Relaxed crystal structures

Sr2PaP3 (C2/m), relaxed in r2SCAN+rVV10:
{"group": "C2/m", "cell": {"a": 7.294, "b": 12.633, "c": 7.352, "beta": 109.41}, "sites": [["Sr", "2a", 0, 0, 0], ["Sr", "2d", 0, 0.5, 0.5], ["Sr", "4g", 0, 0.3387, 0], ["Pa", "4h", 0, 0.1676, 0.5], ["P", "4i", 0.2136, 0, 0.7193], ["P", "8j", 0.2461, 0.1802, 0.2807]]}

Sr3LaP3 (R3c), relaxed in r2SCAN+rVV10:
{"group": "R3c", "cell": {"a": 13.031, "c": 7.913}, "sites": [["La", "6a", 0, 0, 0.15], ["Sr", "18b", 0.8799, 0.2556, 0.6485], ["P", "18b", 0.8395, 0.0407, 0.4426]]}

SrHfP2 (R-3m), relaxed in r2SCAN+rVV10:
{"group": "R-3m", "cell": {"a": 3.895, "c": 20.55}, "sites": [["Sr", "3a", 0, 0, 0], ["Hf", "3b", 0, 0, 0.5], ["P", "6c", 0, 0, 0.2363]]}

SrThP2 (R-3m), relaxed in r2SCAN+rVV10:
{"group": "R-3m", "cell": {"a": 4.255, "c": 21.02}, "sites": [["Sr", "3a", 0, 0, 0], ["Th", "3b", 0, 0, 0.5], ["P", "6c", 0, 0, 0.2418]]}

SrThP2 (I41/amd), relaxed in r2SCAN+rVV10:
{"group": "I4_1/amd", "origin": 1, "cell": {"a": 5.978, "c": 12.152}, "sites": [["Th", "4a", 0, 0, 0], ["Sr", "4b", 0, 0, 0.5], ["P", "8e", 0, 0, 0.2366]]}

Sr2PaP3 (Immm), relaxed in r2SCAN+rVV10:
{"group": "Immm", "cell": {"a": 4.199, "b": 12.823, "c": 5.873}, "sites": [["Pa", "2a", 0, 0, 0], ["Sr", "4g", 0, 0.3297, 0], ["P", "2c", 0.5, 0.5, 0], ["P", "4h", 0, 0.3592, 0.5]]}

SrAgP (P63/mmc), relaxed in r2SCAN+rVV10:
{"group": "P6_3/mmc", "cell": {"a": 4.392, "c": 8.241}, "sites": [["Sr", "2a", 0, 0, 0], ["Ag", "2d", "1/3", "2/3", 0.75], ["P", "2c", "1/3", "2/3", 0.25]]}

Sr2PaP3 (C2/c), relaxed in r2SCAN+rVV10:
{"group": "C2/c", "cell": {"a": 7.414, "b": 12.588, "c": 7.235, "beta": 110.16}, "sites": [["Pa", "4e", 0, 0.0874, 0.25], ["Sr", "4e", 0, 0.418, 0.25], ["Sr", "4e", 0, 0.7438, 0.25], ["P", "4d", 0.25, 0.25, 0.5], ["P", "8f", 0.2907, 0.5706, 0.4973]]}

Sr2PaP3 (Fddd), relaxed in r2SCAN+rVV10:
{"group": "Fddd", "origin": 2, "cell": {"a": 8.388, "b": 25.215, "c": 11.999}, "sites": [["Sr", "8a", 0.125, 0.125, 0.125], ["Sr", "8b", 0.125, 0.125, 0.625], ["Sr", "16f", 0.125, 0.4588, 0.125], ["Pa", "16f", 0.125, 0.9565, 0.125], ["P", "16g", 0.125, 0.125, 0.3781], ["P", "32h", 0.3575, 0.035, 0.1467]]}

Sr2PaP3 (C2/m), no spin, relaxed in r2SCAN+rVV10:
{"group": "C2/m", "cell": {"a": 14.045, "b": 12.685, "c": 11.886, "beta": 115.51}, "sites": [["Pa", "2a", 0, 0, 0], ["Pa", "2c", 0, 0, 0.5], ["Pa", "4i", 0.3342, 0, 0.1641], ["Pa", "4h", 0, 0.333, 0.5], ["Sr", "4i", 0.3282, 0, 0.6688], ["Sr", "4g", 0, 0.3295, 0], ["Sr", "8j", 0.1687, 0.1676, 0.8357], ["Sr", "8j", 0.1677, 0.169, 0.3343], ["P", "4i", 0.0018, 0, 0.2541], ["P", "8j", 0.1644, 0.142, 0.0845], ["P", "8j", 0.1427, 0.1662, 0.5708], ["P", "4i", 0.3369, 0, 0.94], ["P", "4i", 0.354, 0, 0.4144], ["P", "8j", 0.0093, 0.3461, 0.7361]]}

Sr2PaP3 (C2/m), relaxed in r2SCAN+rVV10:
{"group": "C2/m", "cell": {"a": 14.045, "b": 12.686, "c": 11.887, "beta": 115.51}, "sites": [["Sr", "4g", 0, 0.3295, 0], ["Sr", "4i", 0.3282, 0, 0.6688], ["Sr", "8j", 0.1677, 0.169, 0.3342], ["Sr", "8j", 0.1687, 0.1676, 0.8357], ["Pa", "2a", 0, 0, 0], ["Pa", "2c", 0, 0, 0.5], ["Pa", "4h", 0, 0.333, 0.5], ["Pa", "4i", 0.3342, 0, 0.1641], ["P", "4i", 0.0018, 0, 0.2541], ["P", "4i", 0.337, 0, 0.94], ["P", "4i", 0.3539, 0, 0.4143], ["P", "8j", 0.0093, 0.3461, 0.736], ["P", "8j", 0.1427, 0.1662, 0.5708], ["P", "8j", 0.1644, 0.1419, 0.0845]]}

Sr2PaP3 (C2/m), relaxed in r2SCAN:
{"group": "C2/m", "cell": {"a": 14.101, "b": 12.735, "c": 11.932, "beta": 115.52}, "sites": [["Sr", "4g", 0, 0.3298, 0], ["Sr", "4i", 0.3285, 0, 0.6689], ["Sr", "8j", 0.1675, 0.1688, 0.3342], ["Sr", "8j", 0.1685, 0.1674, 0.8356], ["Pa", "2a", 0, 0, 0], ["Pa", "2c", 0, 0, 0.5], ["Pa", "4h", 0, 0.3329, 0.5], ["Pa", "4i", 0.3341, 0, 0.1642], ["P", "4i", 0.0019, 0, 0.2544], ["P", "4i", 0.337, 0, 0.9407], ["P", "4i", 0.3545, 0, 0.4143], ["P", "8j", 0.0097, 0.3464, 0.7358], ["P", "8j", 0.1422, 0.1661, 0.5705], ["P", "8j", 0.1642, 0.1414, 0.0844]]}
